Relaxed structures from a DFT study of interstitial Ti inside the layer in free-standing monolayer 1T-PtSe2

They can include metastable forms and reference structures, such as a clean host or a free molecule. Learned potentials proposed many of the starting structures, and made any amorphous part.

A slab (Pt25Se50Ti, charge -1, net moment 1 μB), relaxed in r2SCAN+rVV10:
76
Lattice="18.4222 0 0 -9.2111 15.9541 0 0 0 19" pbc="T T F"
Se 16.46 1.208 7.828
Se 9.275 13.65 7.824
Se 12.879 1.08 7.931
Se 14.737 4.267 7.949
Se 12.885 7.439 7.938
Se 7.374 10.614 7.929
Se 11.064 10.629 7.947
Se 5.53 13.83 7.928
Se 1.884 1.089 8.03
Se 5.495 1.068 8.04
Se 9.197 1.072 7.968
Se 3.672 4.226 8.04
Se 7.347 4.242 7.994
Se 11.032 4.255 7.952
Se -1.83 7.449 7.979
Se 1.841 7.443 8.001
Se 5.526 7.429 7.968
Se 9.201 7.427 7.951
Se -3.675 10.646 7.978
Se 0.006 10.64 7.981
Se 3.687 10.635 7.957
Se -5.507 13.838 8.049
Se -1.845 13.828 8
Se 1.842 13.831 7.957
Se 0.019 4.266 8.051
Ti 9.054 15.862 8.93
Pt 14.732 0.015 9.249
Pt 7.379 12.752 9.248
Pt 7.375 0.001 9.32
Pt 11.061 0.005 9.277
Pt -1.852 3.229 9.348
Pt 9.204 3.19 9.301
Pt 12.893 3.195 9.268
Pt 0 6.405 9.341
Pt 3.688 6.387 9.32
Pt 7.364 6.377 9.301
Pt 11.047 6.378 9.276
Pt 14.729 6.394 9.278
Pt -1.834 9.578 9.307
Pt 1.853 9.583 9.304
Pt 5.534 9.577 9.276
Pt 9.213 9.569 9.266
Pt 12.901 9.56 9.277
Pt -7.341 12.736 9.345
Pt -3.665 12.753 9.34
Pt 0.014 12.768 9.304
Pt 3.698 12.771 9.268
Pt 1.829 3.217 9.414
Pt 5.517 3.185 9.36
Pt -5.511 15.93 9.413
Se 11.063 2.128 10.602
Se 14.716 2.128 10.605
Se 9.214 5.321 10.619
Se 12.892 5.321 10.597
Se -1.878 5.352 10.638
Se -3.683 8.511 10.618
Se 0.011 8.537 10.648
Se 3.698 8.531 10.626
Se 7.375 8.518 10.6
Se 11.053 8.506 10.596
Se -5.516 11.653 10.636
Se -1.814 11.696 10.647
Se 1.871 11.717 10.619
Se 5.539 11.711 10.588
Se 9.2 11.681 10.603
Se 0.025 14.892 10.626
Se 3.7 14.895 10.589
Se 7.305 14.854 10.637
Se 3.665 2.116 10.72
Se 7.383 2.122 10.652
Se 5.529 5.334 10.653
Se 1.857 5.389 10.685
Se -3.616 14.868 10.684
Se -0.051 2.595 10.993
Se -6.99 14.613 10.991
Pt 0.513 0.297 11.176

A slab (Pt25Se50Ti, charge -1, net moment 1 μB), relaxed in rev-vdW-DF2:
76
Lattice="18.5935 0 0 -9.2967 16.1024 0 0 0 19" pbc="T T F"
Se 16.638 1.198 7.799
Se 9.356 13.814 7.803
Se 13.031 1.083 7.931
Se 13.002 7.507 7.945
Se 3.726 10.742 7.95
Se 7.453 10.744 7.932
Se 1.869 13.958 7.95
Se 5.614 13.976 7.925
Se 5.514 1.063 8.04
Se 9.281 1.074 7.964
Se 3.678 4.244 8.04
Se 7.399 4.272 7.991
Se 11.131 4.291 7.951
Se 14.874 4.31 7.957
Se -1.85 7.52 8
Se 1.848 7.509 8.003
Se 5.571 7.501 7.964
Se 9.282 7.495 7.952
Se -3.709 10.74 8.001
Se 0.008 10.74 7.987
Se 11.169 10.727 7.958
Se -1.87 13.948 8.003
Se 1.774 1.024 8.126
Se -0.001 4.305 8.063
Se -5.569 13.949 8.065
Ti 8.883 15.868 9.031
Pt 11.174 0.006 9.268
Pt 14.902 0.011 9.262
Pt 9.28 3.214 9.296
Pt 13.012 3.223 9.269
Pt 3.714 6.438 9.315
Pt 7.423 6.43 9.296
Pt 11.144 6.434 9.278
Pt 14.863 6.451 9.291
Pt 13.018 9.647 9.291
Pt -1.848 9.668 9.32
Pt 1.875 9.675 9.302
Pt 5.593 9.674 9.268
Pt 9.297 9.657 9.27
Pt 0.02 12.889 9.303
Pt 3.737 12.893 9.269
Pt 7.461 12.9 9.263
Pt -1.865 16.1 9.315
Pt 1.808 3.226 9.43
Pt 5.545 3.202 9.361
Pt -1.882 3.269 9.366
Pt -0.004 6.457 9.356
Pt -7.407 12.839 9.368
Pt -3.707 12.87 9.357
Pt -5.599 16.055 9.431
Se 7.437 2.138 10.647
Se 11.159 2.146 10.598
Se 14.85 2.144 10.616
Se 5.57 5.372 10.647
Se 9.288 5.362 10.616
Se 13.004 5.364 10.6
Se -3.715 8.59 10.636
Se 3.744 8.608 10.614
Se 7.438 8.591 10.599
Se 11.147 8.579 10.601
Se 1.882 11.821 10.627
Se 5.619 11.834 10.577
Se 9.282 11.788 10.617
Se 0.03 15.041 10.614
Se 3.761 15.052 10.576
Se 3.67 2.119 10.725
Se -1.9 5.447 10.685
Se 1.877 5.41 10.681
Se 0.015 8.622 10.657
Se -5.528 11.733 10.687
Se -1.822 11.804 10.657
Se -3.673 15.023 10.682
Se 7.329 14.967 10.766
Se -0.082 2.622 11.026
Se -7.066 14.721 11.029
Pt 0.571 0.329 11.201

A slab (Pt25Se50Ti, charge -2, net moment 2 μB), relaxed in r2SCAN+rVV10:
76
Lattice="18.4222 0 0 -9.2111 15.9541 0 0 0 19" pbc="T T F"
Se 16.472 1.184 7.816
Se 9.261 13.668 7.806
Se 5.543 13.837 7.939
Se 9.194 1.072 7.993
Se 12.888 1.081 7.952
Se 7.342 4.239 8.022
Se 11.027 4.255 7.976
Se 14.735 4.271 7.975
Se -1.828 7.446 8.007
Se 1.843 7.439 8.021
Se 5.526 7.427 7.993
Se 9.199 7.422 7.975
Se 12.884 7.438 7.962
Se -3.677 10.648 8.007
Se 0.011 10.642 8.009
Se 3.696 10.639 7.968
Se 7.379 10.621 7.95
Se 11.067 10.625 7.974
Se -1.848 13.831 8.02
Se 1.85 13.836 7.968
Se 1.85 1.069 8.069
Se 5.485 1.065 8.071
Se 3.664 4.218 8.071
Se 0.011 4.269 8.087
Se -5.507 13.83 8.085
Ti 8.992 15.819 8.922
Pt 7.371 0 9.345
Pt 11.066 0.007 9.295
Pt 14.744 0.019 9.269
Pt 9.201 3.188 9.327
Pt 12.893 3.196 9.291
Pt -3.689 6.392 9.305
Pt 3.686 6.384 9.345
Pt 7.362 6.375 9.327
Pt 11.048 6.378 9.302
Pt -5.52 9.563 9.304
Pt -1.831 9.579 9.333
Pt 1.859 9.589 9.324
Pt 5.539 9.581 9.294
Pt 9.214 9.568 9.289
Pt 0.023 12.769 9.324
Pt 3.697 12.771 9.282
Pt 7.389 12.76 9.266
Pt -1.859 3.234 9.377
Pt 1.818 3.207 9.447
Pt 5.509 3.181 9.392
Pt 0.001 6.408 9.369
Pt -7.341 12.727 9.374
Pt -3.661 12.751 9.368
Pt -5.525 15.925 9.446
Se 11.062 2.126 10.626
Se 14.716 2.128 10.625
Se 9.213 5.319 10.645
Se 12.895 5.321 10.621
Se -3.677 8.514 10.645
Se 3.701 8.535 10.643
Se 7.372 8.518 10.624
Se 11.055 8.507 10.62
Se 5.542 11.718 10.601
Se 9.201 11.681 10.622
Se 0.03 14.892 10.643
Se 3.707 14.894 10.603
Se 7.381 2.119 10.681
Se 5.526 5.333 10.681
Se -1.873 5.409 10.697
Se 1.856 5.388 10.71
Se 0.016 8.541 10.676
Se -5.462 11.627 10.696
Se -1.808 11.698 10.676
Se 1.875 11.718 10.652
Se -3.618 14.867 10.709
Se 7.321 14.863 10.666
Se 3.655 2.11 10.755
Se -0.064 2.589 11.025
Se -7.003 14.604 11.021
Pt 0.523 0.303 11.194

A slab (Pt25Se50Ti, charge -2, net moment 2 μB), relaxed in rev-vdW-DF2:
76
Lattice="18.5935 0 0 -9.2967 16.1024 0 0 0 19" pbc="T T F"
Se 16.638 1.197 7.795
Se 9.355 13.814 7.799
Se 13.019 1.086 7.936
Se 13 7.506 7.95
Se 7.45 10.732 7.936
Se 5.593 13.964 7.923
Se 9.275 1.078 7.98
Se 7.4 4.272 8.012
Se 11.125 4.291 7.959
Se 14.873 4.305 7.961
Se -1.847 7.511 7.996
Se 1.855 7.501 8.011
Se 5.571 7.494 7.98
Se 9.278 7.49 7.96
Se -3.716 10.748 7.997
Se 0.009 10.74 7.998
Se 3.728 10.742 7.954
Se 11.164 10.728 7.962
Se -1.873 13.958 8.012
Se 1.87 13.96 7.954
Se 1.811 1.045 8.091
Se 5.517 1.067 8.062
Se 3.683 4.245 8.062
Se 0.005 4.305 8.081
Se -5.566 13.954 8.082
Ti 8.999 15.935 8.959
Pt 7.432 0.001 9.334
Pt 11.172 0.006 9.278
Pt 14.893 0.018 9.259
Pt 9.281 3.214 9.314
Pt 13.009 3.222 9.275
Pt 3.716 6.436 9.334
Pt 7.424 6.431 9.314
Pt 11.145 6.435 9.286
Pt 14.866 6.448 9.292
Pt 13.017 9.65 9.293
Pt -1.849 9.667 9.323
Pt 1.873 9.68 9.313
Pt 5.591 9.673 9.278
Pt 9.295 9.656 9.276
Pt 0.023 12.885 9.313
Pt 3.73 12.889 9.271
Pt 7.461 12.889 9.26
Pt 1.821 3.225 9.445
Pt 5.55 3.204 9.386
Pt -1.883 3.258 9.37
Pt -0.002 6.466 9.362
Pt -7.416 12.843 9.372
Pt -3.698 12.868 9.363
Pt -5.593 16.067 9.446
Se 11.161 2.143 10.611
Se 14.845 2.146 10.619
Se 9.294 5.366 10.632
Se 13.008 5.367 10.607
Se -3.714 8.59 10.632
Se 3.738 8.611 10.626
Se 7.436 8.594 10.612
Se 11.152 8.582 10.607
Se 1.898 11.831 10.648
Se 5.6 11.83 10.588
Se 9.281 11.784 10.621
Se 0.03 15.034 10.626
Se 3.748 15.037 10.588
Se 7.445 2.136 10.673
Se 1.872 5.428 10.701
Se 5.572 5.38 10.673
Se -1.895 5.452 10.686
Se 0.015 8.619 10.667
Se -5.522 11.735 10.687
Se -1.825 11.806 10.667
Se -3.66 15.01 10.702
Se 7.37 14.991 10.695
Se 3.677 2.123 10.754
Se -0.077 2.618 11.035
Se -7.067 14.727 11.037
Pt 0.559 0.323 11.205
